Relaxed structures from a DFT study of these cases:
- a C dangling bond (backed by three Si) with N in place of the C near the interface of SiO2 on the polar faces of 4H-SiC
- a C dangling bond (backed by three Si) near the interface of SiO2 on the polar faces of 4H-SiC

They can include metastable forms and reference structures, such as a clean host or a free molecule. Learned potentials proposed many of the starting structures, and made any amorphous part.

A periodic cell (C90H7NO63Si120, charge +1, net moment 1 μB), relaxed in r2SCAN:
281
Lattice="11.0972 0 0 -0.4268 11.089 0 -0.8096 0.6209 25.9901" pbc="T T T"
C 4.037 4.61 0.499
C 4.896 1.641 0.641
C 3.17 7.633 0.617
C 10.871 0.127 0.749
C 7.957 1.045 0.72
C 0.986 5.264 0.708
C 6.155 6.855 0.694
C 8.283 9.027 0.693
C 2.311 10.592 0.747
C 10.048 3.032 0.769
C 7.041 3.882 0.762
C 9.195 6.057 0.795
C 0.191 8.279 0.791
C 5.303 9.817 0.774
N 1.894 2.368 0.903
Si 3.571 2.88 1.233
Si 2.757 5.857 1.16
Si 6.579 2.175 1.334
Si 5.733 5.116 1.282
Si 7.856 7.319 1.34
Si 4.878 8.086 1.323
Si 1.896 8.833 1.331
Si 7.034 10.321 1.257
Si 1.472 0.705 1.375
Si 0.649 3.532 1.365
Si 8.754 4.304 1.373
Si -0.212 6.572 1.427
Si 9.995 9.504 1.364
Si 4.031 11.045 1.352
Si 9.634 1.36 1.484
C 2.752 5.841 3.118
C 6.594 2.147 3.224
C 3.623 2.897 3.163
C 8.74 4.35 3.248
C 5.73 5.106 3.185
C 7.88 7.314 3.223
C 4.88 8.069 3.209
C 1.907 8.806 3.222
C 10.005 9.519 3.248
C 7.037 10.309 3.182
C 4.035 11.034 3.234
C 1.468 0.664 3.258
C 9.604 1.384 3.321
C 0.621 3.606 3.251
C -0.217 6.567 3.279
Si 5.309 3.384 3.836
Si 2.341 4.124 3.818
Si 7.44 5.589 3.842
Si 4.45 6.339 3.815
Si 1.501 7.073 3.843
Si 6.593 8.569 3.827
Si 6.171 0.426 3.853
Si 3.184 1.177 3.856
Si 0.211 1.894 3.916
Si 8.299 2.629 3.879
Si 10.448 4.838 3.881
Si 9.584 7.803 3.878
Si 3.608 9.306 3.859
Si 0.62 10.027 3.875
Si 8.728 10.749 3.889
C 6.172 0.414 5.748
C 5.316 3.377 5.739
C 2.345 4.123 5.732
C 7.445 5.592 5.737
C 4.456 6.34 5.722
C 1.496 7.072 5.741
C 6.593 8.562 5.729
C 3.186 1.169 5.758
C 0.203 1.895 5.792
C 8.299 2.628 5.762
C 10.445 4.846 5.763
C 9.588 7.805 5.762
C 3.61 9.301 5.755
C 0.624 10.027 5.771
C 8.727 10.751 5.773
Si 1.484 0.665 6.402
Si 9.582 1.393 6.384
Si 6.589 2.134 6.375
Si 3.616 2.889 6.385
Si 0.642 3.626 6.38
Si 8.731 4.357 6.368
Si 5.734 5.106 6.357
Si 2.766 5.841 6.38
Si -0.213 6.575 6.368
Si 7.869 7.323 6.358
Si 4.888 8.063 6.368
Si 1.911 8.795 6.388
Si 10.015 9.528 6.397
Si 7.019 10.274 6.393
Si 4.04 11.022 6.389
C 8.732 4.357 8.247
C 5.728 5.112 8.242
C -0.211 6.582 8.245
C 7.864 7.332 8.236
C 1.48 0.671 8.293
C 9.578 1.391 8.258
C 6.583 2.126 8.259
C 3.615 2.886 8.285
C 0.645 3.629 8.26
C 2.761 5.843 8.279
C 4.888 8.064 8.264
C 1.909 8.797 8.279
C 10.012 9.535 8.281
C 7.016 10.279 8.285
C 4.037 11.021 8.287
Si 6.995 3.856 8.842
Si 9.166 6.113 8.831
Si 7.877 0.916 8.921
Si 4.885 1.65 8.944
Si 1.913 2.4 8.93
Si 10.041 3.106 8.857
Si 4.037 4.607 8.922
Si 1.056 5.346 8.916
Si 6.167 6.83 8.893
Si 3.192 7.565 8.921
Si 0.201 8.3 8.906
Si 8.3 9.044 8.908
Si 5.312 9.782 8.926
Si 2.335 10.521 8.921
Si -0.661 11.265 8.914
C 10.052 3.095 10.719
C 6.984 3.849 10.693
C 9.162 6.121 10.68
C 7.878 0.924 10.831
C 1.908 2.411 10.835
C 4.038 4.611 10.829
C 1.052 5.345 10.825
C 6.166 6.831 10.789
C 3.193 7.569 10.827
C 0.194 8.297 10.796
C 8.296 9.046 10.802
C 5.31 9.785 10.83
C 2.327 10.525 10.808
C -0.668 11.276 10.804
C 4.88 1.652 10.872
Si 8.728 4.36 11.115
Si 1.471 0.679 11.423
Si 5.769 5.096 11.403
Si -0.26 6.564 11.412
Si 7.88 7.303 11.403
Si 1.895 8.803 11.433
Si 10.011 9.546 11.411
Si 9.585 1.428 11.469
Si 6.604 2.167 11.465
Si 3.6 2.905 11.514
Si 0.603 3.626 11.471
Si 2.763 5.847 11.469
Si 4.9 8.063 11.478
Si 7.018 10.282 11.454
Si 4.02 11.001 11.492
C 8.742 4.336 12.838
C 1.477 0.679 13.276
C 5.817 5.08 13.28
C -0.286 6.535 13.312
C 7.902 7.27 13.297
C 1.878 8.797 13.305
C 10.016 9.559 13.278
C 7.021 10.28 13.339
C 9.585 1.453 13.442
C 6.62 2.177 13.395
C 0.566 3.627 13.419
C 2.784 5.86 13.371
C 4.919 8.056 13.417
C 4.019 10.98 13.409
C 3.583 2.922 13.472
Si 7.636 5.439 13.818
Si 8.354 2.881 13.902
Si 10.194 4.795 13.872
Si 4.554 6.3 13.942
Si 1.419 7.075 13.916
Si 9.595 7.818 13.869
Si 0.617 10.048 13.905
Si 8.728 10.779 13.949
Si 6.166 0.428 13.982
Si 3.163 1.149 13.979
Si 0.226 1.876 14.011
Si 5.347 3.414 13.982
Si 6.661 8.529 13.983
Si 2.245 4.198 14.062
Si 3.554 9.217 14.052
C 8.717 4.41 15.165
H 1.256 7.15 15.361
O 9.535 7.952 15.498
O 0.669 10.218 15.548
O 6.048 0.432 15.594
O 2.958 1.029 15.607
O 5.511 3.628 15.61
O 4.792 6.164 15.567
O 6.987 8.568 15.612
O 8.732 10.524 15.579
O 0.432 1.666 15.667
O 1.984 4.485 15.672
O 3.322 8.941 15.664
Si 1.532 0.551 16.243
Si 8.484 9.014 16.155
H 8.695 4.451 16.251
Si 5.182 4.915 16.542
H 10.399 1.766 17.121
Si 2.39 5.133 17.116
O 2.436 6.749 17.105
Si 3.073 8.246 17.131
Si 6.215 0.747 17.16
O 7.443 1.785 17.311
O 3.871 4.566 17.419
O 6.27 5.286 17.669
O 8.751 8.969 17.72
O 4.878 1.454 17.757
O 4.537 8.179 17.796
O 1.223 11.512 17.84
O 6.077 10.404 17.873
O 10.003 1.524 17.969
O 2.082 9.111 18.074
O 1.489 4.578 18.337
Si 8.592 2.156 18.39
O 8.714 3.778 18.513
Si 5.573 9.067 18.649
O 8.943 6.487 18.696
Si 8.385 7.99 18.952
Si 1.47 10.329 18.953
O 6.773 8.066 19.056
Si 4.55 2.216 19.156
O 2.987 2.6 19.284
Si 5.88 5.041 19.268
O 5.485 3.485 19.419
Si 8.698 5.081 19.481
O 0.049 10.026 19.648
Si 1.874 3.698 19.661
H 4.827 5.936 19.739
O 8.132 1.456 19.777
O 4.843 9.556 19.99
O 7.228 5.233 20.144
O 0.521 2.99 20.203
O 2.494 10.668 20.182
O 4.961 1.164 20.304
O 9.041 8.589 20.288
O 9.804 4.877 20.633
Si 4.048 10.766 20.681
Si 10.079 9.705 20.818
O 2.427 4.651 20.881
Si 8.65 1.176 21.277
Si -0.526 3.607 21.29
O 9.237 10.996 21.312
O 9.501 2.489 21.721
O 1.056 6.713 21.746
O -0.232 9.045 22.075
O 7.337 0.94 22.218
Si 1.639 5.255 22.169
O 4.507 10.668 22.234
O 0.393 4.234 22.493
Si 0.199 7.654 22.745
Si 5.614 11.521 23.071
O 9.973 6.806 23.194
O 2.519 5.516 23.507
O 5.215 1.553 23.863
O 1.146 7.936 24.038
O 8.838 4.463 24.098
O 4.122 3.704 24.211
O 2.6 1.607 24.346
O 9.762 2.021 24.288
O 5.066 5.991 24.317
O 3.943 8.198 24.263
O 6.687 8.233 24.283
O 2.4 10.137 24.345
O 8.715 10.369 24.332
O 6.162 10.641 24.303
O 0 11.219 24.317
Si 9.604 5.878 24.453
Si 3.664 5.171 24.595
Si 4.054 2.211 24.738
Si 5.318 7.513 24.811
Si 2.446 8.576 24.752
Si 7.321 9.665 24.825
Si 1.494 11.34 24.887
Si 9.64 11.625 24.867
Si 8.815 3.115 25.026
O 7.455 2.14 25.321
O -0.08 5.677 25.274
O 8.571 6.768 25.349
H 6.256 4.489 25.657
H -0.637 8.856 25.685
H 4.462 10.449 25.671

A periodic cell (C90H7NO63Si120), relaxed in HSE06:
281
Lattice="11.0972 0 0 -0.4268 11.089 0 -0.8096 0.6209 25.9901" pbc="T T T"
C 4.036 4.611 0.516
C 3.166 7.633 0.638
C 7.959 1.051 0.741
C 4.901 1.64 0.66
C 0.987 5.265 0.729
C 6.15 6.856 0.716
C 8.278 9.033 0.714
C 10.871 0.131 0.777
C 10.051 3.034 0.798
C 7.041 3.885 0.785
C 9.193 6.062 0.812
C 0.189 8.28 0.815
C 5.306 9.819 0.793
C 2.311 10.594 0.772
N 1.897 2.368 0.928
Si 2.754 5.854 1.182
Si 3.573 2.879 1.255
Si 5.733 5.116 1.303
Si 4.876 8.087 1.344
Si 7.036 10.327 1.282
Si 1.473 0.708 1.401
Si 6.584 2.178 1.36
Si 0.653 3.534 1.391
Si 8.755 4.311 1.396
Si -0.215 6.567 1.448
Si 7.858 7.317 1.357
Si 1.893 8.833 1.354
Si 9.994 9.503 1.386
Si 4.033 11.045 1.375
Si 9.633 1.362 1.511
C 2.753 5.842 3.132
C 6.594 2.15 3.244
C 3.624 2.898 3.178
C 5.729 5.108 3.201
C 7.878 7.316 3.238
C 4.879 8.072 3.225
C 1.907 8.807 3.239
C 7.036 10.312 3.199
C 1.468 0.665 3.277
C 9.604 1.386 3.343
C 0.623 3.607 3.27
C 8.74 4.353 3.267
C -0.218 6.568 3.298
C 10.002 9.521 3.265
C 4.035 11.036 3.251
Si 2.343 4.124 3.832
Si 4.45 6.34 3.828
Si 6.594 8.57 3.839
Si 6.172 0.427 3.868
Si 3.185 1.178 3.87
Si 0.212 1.895 3.932
Si 8.299 2.63 3.894
Si 5.311 3.385 3.851
Si 10.449 4.84 3.896
Si 7.44 5.591 3.855
Si 1.5 7.072 3.856
Si 9.584 7.802 3.89
Si 3.608 9.307 3.872
Si 0.62 10.026 3.889
Si 8.728 10.748 3.905
C 5.315 3.379 5.749
C 2.346 4.125 5.74
C 7.444 5.593 5.746
C 4.456 6.342 5.73
C 1.497 7.072 5.749
C 6.592 8.564 5.737
C 6.171 0.415 5.758
C 3.186 1.171 5.768
C 0.202 1.896 5.802
C 8.298 2.63 5.773
C 10.445 4.847 5.773
C 9.587 7.806 5.771
C 3.609 9.303 5.764
C 0.623 10.027 5.78
C 8.726 10.752 5.783
Si 1.483 0.667 6.408
Si 9.58 1.393 6.388
Si 6.587 2.136 6.38
Si 3.615 2.892 6.391
Si 0.642 3.628 6.384
Si 8.729 4.359 6.373
Si 5.731 5.11 6.361
Si 2.765 5.843 6.385
Si -0.214 6.577 6.371
Si 7.866 7.326 6.362
Si 4.887 8.066 6.372
Si 1.909 8.797 6.392
Si 10.012 9.529 6.401
Si 7.016 10.276 6.398
Si 4.039 11.025 6.394
C 8.732 4.357 8.249
C 5.728 5.112 8.243
C -0.21 6.582 8.245
C 7.863 7.333 8.236
C 1.481 0.67 8.294
C 9.578 1.39 8.258
C 6.582 2.126 8.26
C 3.615 2.886 8.287
C 0.647 3.628 8.259
C 2.761 5.842 8.28
C 4.888 8.064 8.265
C 1.909 8.797 8.28
C 10.013 9.535 8.283
C 7.015 10.28 8.287
C 4.036 11.021 8.288
Si 10.042 3.106 8.849
Si 6.993 3.858 8.835
Si 9.164 6.115 8.823
Si 7.875 0.918 8.916
Si 4.884 1.652 8.941
Si 1.912 2.402 8.926
Si 4.035 4.609 8.918
Si 1.055 5.347 8.911
Si 6.166 6.832 8.887
Si 3.191 7.566 8.916
Si 0.2 8.301 8.901
Si 8.298 9.046 8.903
Si 5.31 9.784 8.922
Si 2.333 10.523 8.916
Si -0.663 11.266 8.908
C 10.054 3.093 10.707
C 6.984 3.848 10.683
C 9.163 6.121 10.669
C 7.879 0.923 10.824
C 1.909 2.41 10.828
C 4.039 4.609 10.822
C 1.053 5.343 10.817
C 6.167 6.831 10.782
C 3.194 7.568 10.819
C 0.195 8.295 10.789
C 8.296 9.045 10.795
C 5.31 9.784 10.824
C 2.328 10.524 10.802
C -0.668 11.275 10.797
C 4.88 1.651 10.867
Si 8.733 4.354 11.089
Si 1.472 0.676 11.406
Si 6.606 2.165 11.449
Si 5.772 5.093 11.386
Si -0.257 6.561 11.394
Si 7.883 7.299 11.385
Si 1.898 8.799 11.417
Si 10.014 9.542 11.393
Si 7.021 10.28 11.438
Si 9.587 1.426 11.452
Si 3.601 2.902 11.499
Si 0.604 3.622 11.455
Si 2.765 5.844 11.451
Si 4.902 8.06 11.462
Si 4.022 10.998 11.479
C 8.739 4.338 12.811
C 1.476 0.678 13.261
C 5.818 5.081 13.264
C -0.285 6.531 13.293
C 7.901 7.268 13.278
C 1.878 8.796 13.289
C 10.016 9.557 13.26
C 7.019 10.28 13.325
C 9.582 1.452 13.426
C 6.621 2.178 13.379
C 0.563 3.625 13.406
C 2.784 5.859 13.354
C 4.919 8.055 13.402
C 4.019 10.98 13.4
C 3.582 2.922 13.459
Si 10.193 4.791 13.84
Si 7.639 5.435 13.787
Si 9.596 7.813 13.841
Si 8.356 2.881 13.87
Si 4.555 6.298 13.917
Si 1.421 7.071 13.89
Si 0.618 10.045 13.879
Si 8.729 10.774 13.924
Si 6.169 0.43 13.963
Si 3.16 1.147 13.958
Si 0.224 1.872 13.989
Si 5.348 3.415 13.956
Si 2.245 4.197 14.038
Si 6.664 8.526 13.955
Si 3.555 9.214 14.031
C 8.72 4.406 15.127
H 1.26 7.143 15.337
O 4.792 6.162 15.544
O 9.539 7.943 15.47
O 0.669 10.213 15.523
O 6.06 0.444 15.578
O 2.949 1.028 15.587
O 0.424 1.656 15.648
O 5.511 3.63 15.586
O 6.992 8.561 15.585
O 3.323 8.94 15.648
O 8.735 10.511 15.554
O 1.987 4.486 15.652
Si 8.487 9.002 16.119
Si 1.526 0.543 16.213
H 8.703 4.446 16.212
Si 5.18 4.914 16.512
Si 6.211 0.753 17.142
H 10.39 1.764 17.085
Si 2.394 5.138 17.087
O 2.438 6.752 17.081
Si 3.068 8.248 17.108
O 7.442 1.777 17.321
O 3.873 4.572 17.395
O 6.262 5.278 17.648
O 4.878 1.468 17.737
O 8.747 8.947 17.686
O 4.522 8.194 17.796
O 1.218 11.493 17.813
O 10.008 1.549 17.944
O 6.054 10.411 17.862
O 2.068 9.097 18.057
O 1.501 4.595 18.321
Si 8.598 2.159 18.382
O 8.704 3.78 18.506
Si 5.566 9.075 18.639
O 8.935 6.482 18.702
Si 8.38 7.99 18.93
Si 1.47 10.321 18.932
O 6.771 8.078 19.038
Si 4.541 2.222 19.135
Si 5.865 5.041 19.242
O 2.98 2.61 19.268
O 5.469 3.489 19.409
Si 8.682 5.076 19.478
Si 1.877 3.716 19.644
H 4.817 5.94 19.712
O 0.061 10.025 19.653
O 8.165 1.46 19.776
O 4.858 9.561 19.992
O 7.208 5.232 20.126
O 0.521 3.014 20.179
O 2.505 10.659 20.152
O 4.949 1.168 20.278
O 9.041 8.596 20.257
O 9.775 4.857 20.639
Si 4.051 10.771 20.667
Si 10.084 9.692 20.812
O 2.43 4.658 20.87
Si 8.665 1.167 21.277
Si -0.522 3.603 21.282
O 9.237 10.978 21.309
O 9.534 2.465 21.724
O 1.061 6.702 21.762
O -0.244 9.014 22.066
O 7.341 0.944 22.206
Si 1.65 5.245 22.171
O 4.511 10.693 22.219
O 0.405 4.223 22.476
Si 0.202 7.64 22.761
Si 5.62 11.531 23.069
O 9.985 6.791 23.223
O 2.528 5.489 23.508
O 5.221 1.559 23.866
O 1.155 7.937 24.041
O 8.843 4.461 24.134
O 4.135 3.703 24.239
O 9.75 2.021 24.316
O 5.056 5.999 24.336
O 3.937 8.203 24.289
O 6.676 8.243 24.313
O 6.171 10.647 24.291
O 0 11.239 24.346
O 2.615 1.601 24.368
O 2.386 10.136 24.369
O 8.716 10.374 24.366
Si 9.607 5.876 24.491
Si 3.665 5.167 24.617
Si 4.066 2.208 24.761
Si 5.311 7.519 24.841
Si 2.441 8.579 24.779
Si 7.316 9.674 24.849
Si 1.494 11.346 24.917
Si 9.638 11.631 24.901
Si 8.814 3.115 25.064
O -0.081 5.677 25.306
O 7.456 2.147 25.361
O 8.568 6.763 25.372
H 6.255 4.492 25.681
H -0.639 8.86 25.711
H 4.466 10.452 25.691

A periodic cell (C90H7NO63Si120, charge +1, net moment 1 μB), relaxed in HSE06:
281
Lattice="11.0972 0 0 -0.4268 11.089 0 -0.8096 0.6209 25.9901" pbc="T T T"
C 4.035 4.611 0.511
C 3.166 7.634 0.633
C 7.96 1.052 0.734
C 4.9 1.641 0.657
C 0.985 5.265 0.722
C 6.151 6.857 0.712
C 8.279 9.034 0.71
C 10.871 0.132 0.772
C 10.049 3.034 0.794
C 7.04 3.885 0.781
C 9.194 6.061 0.804
C 0.19 8.281 0.811
C 5.305 9.82 0.789
C 2.311 10.595 0.767
N 1.896 2.369 0.926
Si 3.572 2.881 1.247
Si 2.754 5.856 1.174
Si 5.731 5.117 1.295
Si 4.875 8.088 1.336
Si 1.894 8.836 1.347
Si 7.035 10.329 1.274
Si 1.473 0.709 1.394
Si 6.58 2.178 1.353
Si 0.652 3.534 1.385
Si 8.754 4.31 1.389
Si -0.214 6.571 1.443
Si 7.856 7.32 1.35
Si 9.993 9.505 1.379
Si 4.032 11.046 1.367
Si 9.633 1.362 1.505
C 2.752 5.842 3.128
C 6.594 2.149 3.24
C 3.624 2.898 3.175
C 5.729 5.107 3.197
C 7.879 7.316 3.234
C 4.879 8.072 3.221
C 1.907 8.808 3.236
C 7.036 10.312 3.195
C 4.036 11.036 3.248
C 1.468 0.665 3.274
C 9.604 1.386 3.34
C 0.622 3.607 3.267
C 8.74 4.353 3.263
C -0.217 6.568 3.294
C 10.003 9.521 3.262
Si 5.309 3.386 3.846
Si 2.342 4.126 3.827
Si 7.439 5.592 3.85
Si 4.449 6.341 3.822
Si 6.593 8.572 3.833
Si 6.171 0.428 3.863
Si 3.184 1.18 3.865
Si 0.212 1.896 3.928
Si 8.298 2.631 3.889
Si 10.448 4.84 3.891
Si 1.501 7.074 3.851
Si 9.583 7.804 3.886
Si 3.608 9.308 3.867
Si 0.62 10.027 3.884
Si 8.727 10.75 3.9
C 5.316 3.378 5.746
C 2.346 4.124 5.738
C 7.444 5.593 5.743
C 4.456 6.341 5.727
C 1.498 7.072 5.747
C 6.592 8.564 5.733
C 6.172 0.414 5.755
C 3.187 1.171 5.765
C 0.203 1.896 5.801
C 8.298 2.629 5.77
C 10.446 4.847 5.77
C 9.588 7.805 5.768
C 3.61 9.302 5.761
C 0.624 10.027 5.778
C 8.726 10.751 5.781
Si 1.485 0.665 6.405
Si 9.582 1.393 6.386
Si 6.589 2.134 6.378
Si 3.617 2.89 6.389
Si 0.643 3.627 6.382
Si 8.731 4.358 6.37
Si 5.733 5.108 6.358
Si 2.767 5.841 6.383
Si -0.211 6.575 6.368
Si 7.868 7.324 6.359
Si 4.888 8.064 6.369
Si 1.912 8.795 6.39
Si 10.015 9.528 6.399
Si 7.019 10.274 6.396
Si 4.041 11.023 6.392
C 8.732 4.357 8.247
C 5.727 5.113 8.241
C -0.209 6.582 8.243
C 7.863 7.333 8.234
C 1.481 0.671 8.293
C 9.577 1.39 8.257
C 6.582 2.125 8.259
C 3.615 2.886 8.286
C 0.647 3.629 8.259
C 2.762 5.843 8.279
C 4.888 8.065 8.263
C 1.91 8.797 8.279
C 10.013 9.536 8.282
C 7.015 10.28 8.286
C 4.037 11.021 8.287
Si 6.994 3.855 8.835
Si 9.167 6.114 8.823
Si 7.877 0.916 8.919
Si 4.886 1.65 8.944
Si 1.914 2.4 8.928
Si 10.044 3.104 8.851
Si 4.037 4.607 8.92
Si 1.057 5.345 8.914
Si 6.168 6.83 8.889
Si 3.193 7.565 8.919
Si 0.203 8.299 8.903
Si 8.3 9.044 8.905
Si 5.312 9.782 8.925
Si 2.336 10.521 8.919
Si -0.66 11.265 8.911
C 10.055 3.092 10.71
C 6.982 3.847 10.682
C 9.164 6.122 10.668
C 7.879 0.923 10.824
C 1.909 2.411 10.829
C 4.039 4.61 10.822
C 1.053 5.343 10.818
C 6.166 6.831 10.781
C 3.195 7.568 10.82
C 0.195 8.295 10.789
C 8.296 9.046 10.794
C 5.309 9.784 10.824
C 2.329 10.525 10.803
C -0.668 11.276 10.797
C 4.88 1.651 10.868
Si 8.728 4.359 11.092
Si 1.47 0.678 11.412
Si 5.77 5.096 11.392
Si -0.259 6.563 11.401
Si 7.88 7.301 11.391
Si 1.896 8.802 11.424
Si 10.012 9.545 11.399
Si 7.018 10.282 11.445
Si 9.585 1.428 11.462
Si 6.604 2.167 11.457
Si 3.6 2.905 11.508
Si 0.602 3.625 11.464
Si 2.764 5.846 11.459
Si 4.9 8.063 11.47
Si 4.02 11 11.487
C 8.743 4.333 12.813
C 1.477 0.678 13.263
C 5.821 5.08 13.265
C -0.284 6.53 13.295
C 7.903 7.266 13.279
C 1.878 8.795 13.292
C 10.017 9.557 13.262
C 7.02 10.279 13.327
C 9.583 1.451 13.429
C 6.621 2.177 13.382
C 0.565 3.625 13.407
C 2.786 5.859 13.357
C 4.92 8.055 13.404
C 4.019 10.979 13.403
C 3.583 2.922 13.462
Si 10.193 4.792 13.848
Si 7.639 5.435 13.794
Si 9.596 7.814 13.848
Si 8.355 2.882 13.878
Si 4.556 6.298 13.925
Si 1.421 7.072 13.898
Si 0.617 10.047 13.887
Si 8.728 10.773 13.933
Si 6.168 0.43 13.973
Si 3.16 1.147 13.967
Si 0.225 1.873 13.998
Si 5.349 3.416 13.966
Si 2.244 4.199 14.048
Si 6.664 8.526 13.963
Si 3.554 9.214 14.041
C 8.718 4.408 15.131
H 1.258 7.143 15.344
O 4.798 6.162 15.547
O 9.539 7.943 15.474
O 0.667 10.217 15.526
O 6.058 0.445 15.583
O 2.949 1.027 15.591
O 5.515 3.634 15.589
O 6.994 8.559 15.587
O 8.735 10.509 15.558
O 0.428 1.659 15.651
O 1.98 4.49 15.655
O 3.321 8.935 15.651
Si 8.487 9.001 16.131
Si 1.526 0.544 16.224
H 8.7 4.449 16.216
Si 5.18 4.915 16.523
H 10.397 1.782 17.105
Si 2.39 5.138 17.096
O 2.436 6.752 17.081
Si 3.067 8.248 17.118
Si 6.214 0.75 17.151
O 7.447 1.773 17.318
O 3.868 4.569 17.393
O 4.881 1.465 17.743
O 6.261 5.28 17.656
O 8.748 8.945 17.694
O 4.522 8.192 17.799
O 1.218 11.494 17.82
O 6.058 10.405 17.86
O 10.008 1.546 17.955
O 2.065 9.099 18.058
O 1.497 4.591 18.324
Si 8.596 2.158 18.387
O 8.701 3.781 18.503
Si 5.567 9.072 18.645
O 8.935 6.481 18.703
Si 8.38 7.986 18.939
Si 1.467 10.32 18.94
O 6.77 8.074 19.042
Si 4.541 2.22 19.142
O 2.98 2.608 19.266
Si 5.867 5.04 19.253
O 5.469 3.488 19.411
Si 8.684 5.074 19.48
Si 1.876 3.711 19.648
H 4.817 5.939 19.722
O 0.056 10.026 19.653
O 8.156 1.461 19.779
O 4.856 9.562 19.994
O 7.212 5.229 20.132
O 0.522 3.007 20.184
O 2.502 10.656 20.159
O 4.946 1.167 20.286
O 9.041 8.593 20.264
O 9.779 4.854 20.637
Si 4.048 10.769 20.671
Si 10.08 9.694 20.814
O 2.429 4.656 20.871
Si 8.662 1.168 21.278
Si -0.522 3.6 21.284
O 9.233 10.978 21.311
O 9.531 2.465 21.727
O 1.062 6.704 21.759
O -0.242 9.02 22.068
O 7.341 0.944 22.21
Si 1.648 5.245 22.168
O 4.509 10.688 22.224
O 0.403 4.225 22.479
Si 0.203 7.643 22.755
Si 5.619 11.528 23.067
O 9.984 6.794 23.219
O 2.526 5.491 23.507
O 5.221 1.554 23.869
O 1.154 7.937 24.041
O 8.839 4.463 24.132
O 4.138 3.704 24.236
O 9.751 2.022 24.314
O 5.058 5.998 24.335
O 3.939 8.204 24.285
O 6.682 8.239 24.312
O 6.169 10.644 24.293
O 0 11.237 24.342
O 2.611 1.605 24.367
O 2.39 10.138 24.367
O 8.717 10.373 24.364
Si 9.607 5.876 24.481
Si 3.666 5.167 24.607
Si 4.065 2.209 24.753
Si 5.312 7.518 24.832
Si 2.442 8.579 24.769
Si 7.317 9.673 24.842
Si 1.494 11.347 24.909
Si 9.639 11.631 24.893
Si 8.813 3.115 25.057
O -0.083 5.677 25.304
O 7.456 2.146 25.358
O 8.574 6.765 25.372
H 6.254 4.492 25.677
H -0.638 8.86 25.706
H 4.466 10.452 25.687
